Relaxed surfaces of SbN (P63mc)

Miller indices refer to the conventional cell with roughly a = 3.3 Å, c = 8.7 Å. A slab's termination, or an adsorbate's site, needn't be the most stable one. Unless it was free, the lattice is the bulk crystal's, which may come from another functional.

A (0001) slab (4 N and 4 Sb atoms), relaxed in r2SCAN with the first 4 atoms held:
8
Lattice="3.2473 0 0 -1.6237 2.8123 0 0 0 29.5961" pbc="T T F"
N 0 1.875 11.911
Sb 1.624 0.937 12.913
N 1.624 0.937 16.683
Sb 0 1.875 17.685
N 1.624 0.937 7.133
Sb 0 1.875 8.112
N 0 1.875 21.514
Sb 1.624 0.937 22.506
